Relaxed structures: LiSeAsS

In LiSeAsS, one As atom in 8 was replaced by Si or Ge. All runs used one cell of 32 atoms, in which the atoms and the lattice relaxed.

Si substituting for As in LiSeAsS (Cm), 1 in 8, relaxed in PBEsol (GPAW) (doubtful: the cell's symmetry or starting geometry may have kept it from a lower structure):
32
Lattice="7.1391 -5.2549 -2.4701 7.1391 5.2549 -2.4701 2.9552 5.2549 7.2645" pbc="T T T"
As 11.039 1.314 -3.422
S 13.079 1.314 -2.613
Se 9.61 1.314 -1.372
As 10.007 -1.316 -0.997
As 10.007 3.944 -0.997
Si 4.021 1.314 -0.908
S 5.993 1.314 -0.161
S 12.048 3.941 -0.171
Li 6.088 -1.286 -0.061
Li 12.185 1.314 -0.082
Li 6.088 3.914 -0.061
Se 2.515 1.314 0.993
Se 8.546 -1.323 1.076
Se 8.546 3.95 1.076
As 8.941 1.314 1.446
As 15.071 3.933 1.392
As 8.945 6.569 1.461
Li 5.048 1.314 2.326
S 10.979 1.314 2.261
S 4.909 3.942 2.3
Li 11.154 3.922 2.332
S 10.993 6.569 2.254
Se 7.492 1.314 3.502
Se 13.612 3.767 3.474
Se 7.49 6.569 3.6
As 7.932 3.95 3.862
S 9.97 3.933 4.684
S 9.97 9.204 4.684
Li 10.104 1.314 4.764
Li 4.015 3.961 4.802
Li 10.105 6.569 4.784
Se 6.473 4.116 5.944

Ge substituting for As in LiSeAsS (Cm), 1 in 8, relaxed in PBEsol (GPAW) (doubtful: the cell's symmetry or starting geometry may have kept it from a lower structure):
32
Lattice="7.179 -5.2629 -2.4633 7.179 5.2629 -2.4633 2.9647 5.2629 7.222" pbc="T T T"
As 11.127 1.316 -3.443
S 13.152 1.316 -2.599
Li 7.176 1.316 -2.447
Se 9.651 1.316 -1.358
As 10.07 -1.32 -1.024
Ge 4.018 1.316 -0.978
As 10.07 3.952 -1.024
S 12.099 3.944 -0.179
Li 6.13 -1.271 -0.059
S 6.068 1.316 -0.114
Li 12.253 1.316 -0.092
Li 6.13 3.903 -0.059
Se 8.594 -1.318 1.066
Se 2.471 1.316 1.105
Se 8.594 3.949 1.066
As 9.019 1.316 1.395
As 15.146 3.948 1.352
As 9.027 6.579 1.388
S 11.044 1.316 2.246
S 11.05 6.579 2.234
Li 5.095 1.316 2.298
Li 11.205 3.944 2.318
S 4.92 3.951 2.285
Se 13.668 3.913 3.445
Se 7.538 1.316 3.48
Se 7.528 6.579 3.535
As 7.967 3.946 3.815
S 9.997 3.94 4.653
S 9.997 9.217 4.653
Li 10.151 1.316 4.754
Li 4.026 3.95 4.782
Se 6.489 3.982 5.908

Ge substituting for As in LiSeAsS (Cm), 1 in 8, relaxed in r2SCAN (VASP) (doubtful: the cell's symmetry or starting geometry may have kept it from a lower structure):
32
Lattice="7.2094 -5.3197 -2.5129 7.2094 5.3197 -2.5129 3.0212 5.3197 7.4954" pbc="T T T"
As 11.154 1.33 -3.422
S 13.187 1.33 -2.654
Li 7.226 1.33 -2.469
Se 9.751 1.33 -1.421
As 10.109 -1.346 -0.934
Ge 4.01 1.33 -0.886
As 10.109 4.006 -0.934
S 6.078 1.33 -0.131
S 12.143 3.996 -0.146
Li 6.177 -1.268 0.003
Li 12.322 1.33 -0.022
Li 6.177 3.928 0.003
Se 8.691 -1.337 1.098
Se 2.518 1.33 1.103
Se 8.691 3.997 1.098
As 15.244 3.976 1.541
As 9.062 1.33 1.564
As 9.075 6.65 1.565
Li 5.15 1.33 2.415
S 11.091 1.33 2.363
S 4.934 3.984 2.367
S 11.102 6.65 2.354
Li 11.281 3.986 2.465
Se 7.638 1.33 3.571
Se 13.801 3.898 3.579
Se 7.637 6.65 3.616
As 8.034 4.003 4.054
S 10.056 3.989 4.85
S 10.056 9.31 4.85
Li 10.241 1.33 4.974
Li 4.071 3.993 4.978
Se 6.592 4.081 6.092
